Relaxed structures: amorphous Hf54Si24Al11Mg11 oxide

A learned potential made each cell by melting and quenching, and DFT then relaxed it at 0 K.

A cell of the glass, with its volume free (Al4Hf19Mg4O64Si8), relaxed in r2SCAN+rVV10:
99
Lattice="10.7794 0 0 0 10.7794 0 0 0 10.7794" pbc="T T T"
O 9.076 9.772 0.029
O 6.426 2.792 0.225
Hf 7.867 6.106 0.311
O 4.512 8.361 0.309
Hf 5.202 4.3 0.561
O 6.18 0.133 0.679
O 0.08 7.998 0.722
O 1.428 2.599 0.757
O 2.914 0.061 1.059
Mg 1.137 9.739 1.062
O 7.114 8.032 1.408
Al 2.744 1.733 1.504
Hf 7.802 10.081 1.554
O 4.193 2.645 1.675
O 6.606 5.297 1.739
O 8.701 1.078 1.771
O 9.12 6.391 1.93
Hf 4.084 9.476 1.938
O 3.873 5.086 1.955
Si 10.586 7.038 2.006
O 2.299 8.43 2.202
O 0.923 5.905 2.329
O 8.582 3.667 2.654
O 4.71 7.523 2.827
Si 6.272 7.946 2.82
O 0.655 10.609 2.763
Hf 2.851 6.498 2.913
Si 8.716 2.119 2.985
O 6.003 9.61 3.046
O 2.108 2.067 3.173
O 10.68 7.96 3.387
Hf 3.776 3.546 3.479
Hf 7.529 5.059 3.545
O 8.488 9.563 3.519
Si 0.797 1.207 3.61
O 10.237 2.106 3.68
O 3.257 10.156 3.807
O 7.137 7.132 3.921
O 7.467 1.646 3.995
O 5.672 4.098 4.001
Mg 0.378 4.82 4.061
O 2.431 4.849 4.124
Hf 1.44 9.19 4.23
O 9.28 5.823 4.492
O 2.56 7.544 4.673
Hf 9.051 7.845 4.736
O 4.337 2.051 4.778
Hf 7.485 10.549 5.017
O 1.075 0.574 5.095
O 7.728 4.046 5.407
Hf 3.968 0.124 5.503
Hf 6.184 2.735 5.475
O 10.524 9.148 5.568
O 8.887 0.612 6.002
O 0.107 4.462 5.956
O 7.635 8.8 6.009
O 5.973 0.665 6.103
Al 10.5 0.072 6.155
O 4.639 6.013 6.334
O 4.691 9.213 6.311
Hf 9.044 5.01 6.595
Hf 3.46 7.525 6.566
O 2.052 9.374 6.565
O 9.454 7.073 6.741
O 1.725 6.603 7.125
O 5.417 3.411 7.202
Mg 0.396 8.02 7.215
O 3.384 0.802 7.252
Al 1.229 4.921 7.251
O 2.519 3.805 7.383
O 7.21 6.032 7.492
O 0.178 0.494 7.763
Hf 7.79 7.943 7.875
O 8.62 3.614 8
Mg 5.272 10.481 7.965
Hf 5.388 5.34 8.073
Hf 3.745 2.62 8.261
O 9.147 9.393 8.305
Hf 1.944 10.392 8.388
O 10.735 4.918 8.52
O 4.223 7.049 8.625
O 6.151 8.803 8.858
O 0.753 8.798 9.032
O 3.691 9.546 8.957
Hf 9.429 0.341 9.239
O 5.113 1.236 9.24
Si 9.634 3.935 9.213
O 2.199 1.628 9.257
O 7.65 1.044 9.427
O 4.265 4.108 9.539
Si 4.667 8.353 9.502
O 10.328 2.454 9.61
O 8.745 7.264 9.64
O 6.181 5.696 10.026
Al 10.023 8.437 9.964
Si 0.938 1.856 10.241
Si 6.317 1.343 10.329
O 0.482 0.284 10.414
O 8.971 4.573 10.514

A cell of the glass, with its volume free (Al4Hf19Mg4O66Si9), relaxed in r2SCAN+rVV10:
102
Lattice="10.7029 0 0 0 10.7029 0 0 0 10.7029" pbc="T T T"
O 10.683 4.591 0.022
O 9.488 1.337 0.197
Hf 6.792 6.728 0.517
Hf 2.248 7.923 0.5
Si 4.317 2.279 0.589
O 2.255 5.685 0.551
O 9.761 9.364 0.582
O 3.55 0.861 0.67
O 0.957 0.958 0.999
O 5.8 4.931 1.037
O 5.709 2.08 1.375
O 3.549 3.381 1.523
Mg 3.93 5.409 1.561
Si 2.336 0.402 1.662
O 0.548 7.224 1.674
Hf 7.083 3.541 1.816
Hf 0.64 5.117 1.781
O 3.847 7.368 1.865
O 2.511 9.52 1.92
Mg 6.333 0.357 2.026
Hf 10.079 2.059 2.133
Si 9.209 9.647 2.102
O 9.143 4.028 2.17
O 7.595 9.625 2.309
O 7.392 6.796 2.488
O 7.817 1.656 2.636
O 0.948 3.278 2.582
O 9.933 0.19 2.817
O 2.491 5.325 3.022
O 2.411 1.162 3.077
Si 0.124 7.472 3.218
O 9.521 8.419 3.193
Hf 2.85 3.066 3.412
O 4.912 10.474 3.428
Hf 3.713 8.544 3.451
O 10.344 5.94 3.567
O 7.004 4.017 3.722
O 1.379 8.176 3.901
Hf 7.319 8.2 3.85
O 9.659 2.515 4.21
O 5.448 8.021 4.162
Al 8.345 1.286 4.339
Hf 8.979 4.446 4.283
O 4.511 4.711 4.294
Si 3.1 5.502 4.547
O 4.192 2.077 4.6
Si 4.218 0.423 4.782
O 8.281 10.316 4.927
O 2.985 9.958 4.962
O 2.211 4.229 5.134
O 3.126 6.995 5.113
Hf 6.022 3.975 5.526
O 7.434 2.248 5.573
O 7.614 5.226 5.714
O 7.922 7.802 5.783
O 10.246 4.724 5.888
Hf 1.741 8.542 5.93
O 10.575 7.532 6.074
O 4.841 0.396 6.281
O 0.266 9.91 6.483
O 0.402 1.74 6.616
Hf 8.872 9.367 6.608
Hf 1.185 3.524 6.764
Si 10.528 6.081 6.774
O 5.333 5.36 6.912
Al 7.343 1.733 7.243
O 1.348 5.761 7.271
O 5.784 2.69 7.437
Hf 7.196 6.565 7.418
Si 0.682 0.441 7.506
O 2.906 2.927 7.49
O 2.792 8.407 7.538
O 7.513 10.691 7.459
O 5.841 8.1 7.647
Hf 4.124 1.411 7.844
O 2.263 0.305 7.926
O 9.404 6.096 7.957
O 7.353 4.641 8.315
Mg 4.217 7.121 8.262
O 8.332 8.403 8.381
O 8.513 2.267 8.486
O 0.209 3.88 8.483
O 10.408 0.167 8.749
Hf 5.279 4.438 8.764
O 3.475 5.316 8.922
Al 2.961 9.538 8.943
Hf 6.46 9.535 8.945
O 4.561 10.447 8.94
Hf 9.07 4.429 9.301
Hf 1.499 5.368 9.369
O 5.905 6.256 9.378
O 4.523 2.682 9.738
O 0.812 7.18 9.686
Mg 9.61 7.72 9.812
O 3.654 8.13 9.879
Si 8.182 1.702 9.997
O 7.054 0.587 10.08
O 1.618 9.677 10.167
O 8.515 6.153 10.453
Al 0.099 10.663 10.46
O 7.852 3.212 10.618
O 6.606 8.596 10.667

A cell of the glass, with its volume free (Al4Hf19Mg4O64Si8), relaxed in r2SCAN+rVV10:
99
Lattice="10.6127 0 0 0 10.6127 0 0 0 10.6127" pbc="T T T"
Hf 2.023 2.367 0.139
Hf 9.197 4.008 0.116
O 4.947 8.233 0.114
Mg 1.466 6.008 0.2
O 0.561 4.278 0.535
O 7.513 10.148 0.535
O 0.251 1.43 0.665
O 7.276 4.907 0.718
Hf 7.04 8.257 0.692
O 8.044 2.302 0.772
O 2.999 0.806 1.141
O 3.694 5.913 1.271
O 0.733 9.383 1.329
Al 4.284 7.505 1.607
Hf 6.708 1.011 1.717
Si 0.336 0.292 1.79
Hf 4.032 4.04 1.775
O 8.704 8.039 1.839
O 5.117 10.397 1.794
O 5.667 2.826 1.873
O 2.234 3.309 2.071
O 9.366 0.097 2.209
O 0.985 6.282 2.234
O 2.995 8.503 2.205
O 9.311 4.062 2.256
Hf 7.357 3.855 2.413
O 5.893 7.526 2.359
Hf 0.552 4.408 2.838
Si 8.912 9.243 2.879
O 1.304 0.726 2.979
Hf 3.439 0.077 3.099
Hf 1.301 8.033 3.152
O 7.55 1.88 3.494
O 7.511 9.603 3.626
O 4.241 4.513 3.809
O 6.828 5.024 3.875
O 10.187 9.032 3.898
O 4.071 1.688 3.98
O 10.097 2.152 4.239
Hf 6.081 8.135 4.307
O 4.385 9.118 4.296
O 2.058 9.679 4.436
O 1.658 4.207 4.522
O 10 5.477 4.572
Si 5.457 5.107 4.732
Si 8.608 1.822 4.778
Hf 0.526 0.436 4.895
O 1.969 7.224 4.851
O 8.037 7.393 4.981
O 5.184 6.606 5.169
Hf 3.348 3.133 5.263
O 1.96 1.673 5.48
Al 3.073 8.672 5.548
O 9.029 0.357 5.583
Si 8.902 6.159 5.609
Mg 8.199 9.182 5.745
O 5.469 3.996 5.93
Hf 1.163 5.599 5.919
O 8.032 2.67 5.976
O 6.256 9.261 6.15
O 3.727 10.283 6.515
O 2.896 4.873 6.613
O 7.867 5.338 6.574
O 10.057 6.763 6.689
O 0.855 10.102 6.735
Al 7.038 3.8 6.764
O 3.294 7.792 7.043
O 0.127 4.358 7.142
Si 5.262 10.096 7.118
O 3.62 2.539 7.237
Hf 2.363 0.946 7.386
O 5.868 0.964 7.387
O 0.315 1.707 7.407
O 8.848 8.884 7.553
Hf 9.682 0.042 7.756
Si 0.222 3.153 8.143
O 6.657 3.243 8.442
Hf 3.57 4.346 8.462
Hf 9.32 7.153 8.608
O 4.987 9.419 8.579
O 8.055 0.905 8.717
Si 6.568 1.599 8.718
O 5.071 5.743 8.691
Hf 3.897 7.487 8.825
O 1.68 3.254 8.894
O 8.9 5.31 9.243
O 2.556 5.963 9.19
O 2.778 0.879 9.347
O 9.735 2.786 9.267
Mg 6.847 5.42 9.454
O 10.392 10.159 9.523
O 7.532 7.41 9.62
O 0.206 7.416 9.879
O 2.623 8.858 9.866
O 5.695 1.16 10.052
Al 0.912 9 10.205
O 3.719 3.507 10.426
Hf 4.172 10.335 10.418
Mg 9.043 0.847 10.466

A cell of the glass, with its volume free (Al4Hf19Mg4O66Si9), relaxed in r2SCAN+rVV10:
102
Lattice="10.8353 0 0 0 10.8353 0 0 0 10.8353" pbc="T T T"
Al 9.606 9.188 0.223
O 3.575 2.969 0.291
O 5.395 10.401 0.349
Hf 2.303 4.42 0.71
O 9.578 0.67 0.791
O 6.921 4.029 0.755
O 6.804 8.305 0.813
O 2.913 0.246 0.943
O 0.945 6.115 0.871
Si 6.59 6.725 0.935
O 1.349 2.576 1.513
Al 3.168 1.828 1.636
O 7.951 6.218 1.649
O 2.589 7.974 1.681
O 5.282 6.438 1.804
Hf 10.065 6.572 1.759
O 9.8 8.711 1.878
Si 8.771 0.856 2.226
O 7.393 0.041 2.36
O 4.712 2.327 2.495
Hf 7.755 4.23 2.468
O 9.748 4.728 2.511
O 8.608 2.417 2.575
O 2.799 4.71 2.577
Hf 4.076 7.584 2.818
O 9.802 0.323 3.372
O 2.964 1.08 3.495
O 5.095 9.084 3.499
O 10.731 7.115 3.611
Mg 10.6 3.554 3.818
Hf 10.227 9.124 3.809
O 6.508 4.824 3.893
Si 4.369 1.903 3.981
Hf 6.624 10.195 4.09
O 1.238 9.975 4.233
O 3.605 6.522 4.446
O 8.314 9.11 4.42
Si 1.758 0.66 4.526
O 0.661 1.854 4.481
Hf 2.695 4.712 4.492
O 5.508 1.05 4.755
O 0.787 4.963 4.775
Al 9.757 1.248 4.994
O 3.761 3.052 4.986
O 7.981 0.702 5.241
O 9.291 2.954 5.269
Al 0.236 6.668 5.398
Si 6.651 5.14 5.478
O 8.19 5.433 5.827
O 10.235 8.272 5.763
O 2.522 0.499 5.954
O 5.754 6.436 6.03
O 1.732 7.549 6.018
O 10.313 10.792 6.055
O 6.153 3.733 6.214
O 6.581 9.521 6.165
Mg 1.005 9.42 6.269
Hf 3.549 7.022 6.427
Hf 8.702 9.61 6.502
Hf 6.862 1.738 6.564
O 2.961 5.095 6.623
Mg 4.278 3.45 6.933
Hf 9.335 4.148 6.918
O 4.184 8.922 6.884
O 10.589 5.86 6.975
O 5.026 1.489 7.338
Hf 6.184 8.046 7.414
O 0.21 3.299 7.47
Hf 3.662 10.766 7.456
O 8.151 7.841 7.583
O 7.908 0.298 7.773
O 8.044 2.848 7.895
O 1.751 10.026 8.057
Hf 1.514 4.496 8.175
O 4.589 6.757 8.278
O 10.117 9.207 8.279
O 2.979 3.21 8.364
Hf 9.814 6.998 8.56
O 8.728 5.267 8.782
O 5.356 4.265 8.981
O 1.078 6.649 9.011
Si 0.442 10.121 8.977
O 6.055 9.018 9.114
O 10.733 0.796 9.302
O 3.796 0.523 9.367
Hf 8.315 1.114 9.527
Mg 4.504 2.397 9.51
Si 4.823 5.729 9.498
Hf 7.369 3.988 9.696
O 6.614 1.975 9.828
O 0.924 3.889 10.076
O 3.385 8.92 10.145
O 6.257 6.179 10.234
O 9.144 2.892 10.286
O 3.433 5.806 10.378
O 8.098 10.016 10.372
O 9.555 7.449 10.539
O 0.55 9.36 10.453
Hf 1.95 7.638 10.63
Si 6.545 9.456 10.566
Si 3.83 10.385 10.677
Hf 0.098 2.208 10.784

A cell of the glass, with its volume free (Al4Hf19Mg4O64Si8), relaxed in r2SCAN+rVV10:
99
Lattice="10.8376 0 0 0 10.8376 0 0 0 10.8376" pbc="T T T"
O 3.049 6.982 0.01
Hf 3.93 0.896 0.125
O 10.692 10.495 0.467
O 2.124 0.392 0.729
O 4.238 2.867 0.709
O 9.753 3.541 0.715
O 6.544 3.974 0.683
Hf 7.436 7.72 0.665
Hf 8.655 10.641 0.764
O 4.8 10.115 0.861
O 5.401 7.606 1.132
O 0.758 7.434 1.153
Hf 0.711 4.209 1.292
Mg 8.37 4.729 1.485
Si 2.353 6.978 1.49
O 2.188 5.472 2.005
O 7.251 9.507 1.965
Hf 0.711 0.636 2.151
O 1.086 2.558 2.212
O 7.41 6.322 2.19
O 9.387 8.12 2.213
Hf 5.443 3.507 2.277
O 10.195 5.484 2.253
Si 10.546 7.046 2.414
O 3.014 8.132 2.374
O 9.522 0.198 2.625
Hf 4.799 8.968 2.559
O 5.871 1.685 2.686
O 7.336 4.029 3.334
O 4.793 5.109 3.597
Hf 8.474 9.542 3.694
O 1.525 10.676 3.717
O 0.59 7.258 3.763
O 5.526 7.752 3.943
Hf 6.751 6.228 3.964
O 4.547 10.136 4.192
Hf 5.594 0.916 4.509
O 3.916 2.166 4.535
O 8.068 7.724 4.597
O 7.28 10.696 4.658
O 9.48 3.361 4.924
Si 7.948 3.778 4.85
O 10.251 9.366 4.857
O 2.543 4.359 5.031
Si 3.898 5.285 5.009
O 1.288 2.032 5.248
Si 0.205 7.951 5.153
Si 2.751 2.782 5.436
O 6.977 2.611 5.498
O 7.707 5.237 5.539
Mg 4.812 8.449 5.612
Hf 0.909 10.721 5.57
O 3.696 6.724 5.749
Al 10.6 2.626 5.983
O 1.445 8.632 5.971
O 4.907 4.585 6.08
O 10.238 6.958 6.105
O 10.119 0.912 6.23
Hf 8.213 7.506 6.62
O 5.46 1.058 6.655
O 6.21 7.268 6.7
O 8.442 9.338 7.022
O 3.963 9.541 6.957
Si 6.657 2.126 7.069
O 2.995 2.507 7.055
O 0.359 3.739 7.248
Al 9.01 0.086 7.441
Mg 10.736 5.684 7.475
O 1.82 10.782 7.454
Hf 5.152 5.835 7.569
O 7.896 1.377 7.696
Hf 3.85 0.57 7.834
Hf 2.388 8.478 7.797
O 6.145 3.364 7.934
O 8.893 6.262 8.141
O 1.563 6.483 8.161
O 3.936 7.237 8.594
Hf 1.71 3.233 8.687
O 10.103 10.7 8.738
O 3.823 4.595 9.018
O 8.613 3.894 9.134
O 6.455 5.463 9.135
Si 8.112 5.405 9.286
O 5.097 1.535 9.388
O 2.603 1.56 9.355
O 1.248 8.934 9.371
O 3.671 10.088 9.429
Al 2.652 5.941 9.461
Hf 0.971 0.16 9.564
O 0.188 2.209 9.552
O 6.444 8.221 9.743
Hf 5.465 3.517 9.83
Al 9.35 2.654 10.098
O 1.497 4.63 10.179
Hf 4.648 8.437 10.269
O 8.266 1.4 10.627
Mg 10.636 8.544 10.606
O 8.759 8.944 10.58
O 8.47 6.079 10.716

A cell of the glass, with its volume free (Al4Hf19Mg3O65Si9), relaxed in r2SCAN+rVV10:
100
Lattice="10.6344 0 0 0 10.6344 0 0 0 10.6344" pbc="T T T"
O 10.348 5.607 0.142
O 7.846 9.826 0.239
O 1.779 7.28 0.335
Hf 1.47 1.832 0.548
O 10.234 8.85 0.543
O 3.421 1.394 0.599
Si 9.289 10.22 0.734
O 8.025 4.842 0.917
Hf 6.081 5.036 0.939
O 2.33 3.766 1.175
Al 5.04 1.535 1.416
O 4.857 3.352 1.489
O 3.991 5.739 1.521
O 0.054 2.879 1.646
Hf 0.11 7.104 1.588
O 1.56 10.556 1.672
Si 3.606 4.241 2.044
O 3.979 8.468 1.983
O 9.378 0.103 2.239
O 6.314 6.544 2.324
O 6.561 1.516 2.429
Al 3.102 9.973 2.455
O 0.811 5.463 2.595
O 8.967 7.318 2.569
O 4.45 0.414 2.775
Si 0.144 3.973 2.821
Mg 8.049 5.539 2.894
O 0.912 8.289 3.02
O 6.701 4.165 3.082
O 7.16 9.393 3.112
Hf 4.906 7.327 3.433
Hf 0.169 10.222 3.433
Si 6.858 2.669 3.543
O 9.37 4.226 3.614
O 3.515 4.143 3.651
Si 8.281 8.358 3.65
O 3.063 6.717 3.955
Hf 6.052 0.054 4.068
O 0.972 3.424 4.117
O 2.372 10.052 4.173
O 8.12 2.02 4.305
O 9.439 9.139 4.433
Mg 1.905 5.131 4.529
O 7.423 7.327 4.573
O 0.327 1.06 4.746
O 5.642 2.339 4.678
Hf 1.833 7.984 4.836
O 5.088 8.994 4.751
O 5.484 5.769 5.003
Hf 9.835 2.703 5.101
Hf 4.523 3.879 5.432
Si 6.84 6.366 5.741
O 0.904 6.516 5.797
Hf 2.125 0.611 5.94
O 3.037 2.418 5.972
O 8.071 5.356 6.048
O 6.641 0.035 6.106
O 0.911 9.428 6.168
O 3.281 7.931 6.253
O 2.88 4.878 6.41
O 10.592 3.915 6.571
O 8.818 1.758 6.737
O 6.367 7.264 7.015
Hf 4.938 8.902 6.993
Si 7.359 1.092 7.118
O 5.369 4.457 7.249
Hf 9.747 5.746 7.154
O 9.596 7.739 7.161
O 3.519 10.51 7.227
O 0.899 1.601 7.262
Si 0.125 8.781 7.439
Hf 1.808 3.414 7.501
Hf 2.648 6.593 7.641
O 6.259 2.125 7.678
O 1.005 5.365 8.306
Si 5.385 3.298 8.408
O 1.338 8.086 8.37
O 7.969 0.456 8.522
O 4.172 7.681 8.479
O 10.401 9.931 8.501
Hf 9.903 1.412 8.583
O 3.902 2.608 8.6
Mg 6.476 5.955 8.6
O 8.501 5.587 8.717
O 5.564 9.897 8.678
Hf 3.926 0.538 9.325
O 9.306 3.056 9.401
O 1.829 0.61 9.488
O 1.361 3.148 9.523
O 3.244 5.696 9.464
O 6.062 4.074 9.651
Al 6.81 10.526 9.729
Hf 1.258 9.391 10.041
Al 8.976 4.616 10.119
O 3.302 9.362 10.22
Hf 1.574 5.046 10.311
O 5.789 6.65 10.336
O 10.194 0.693 10.547
O 5.677 0.995 10.467
Hf 3.95 7.412 10.594
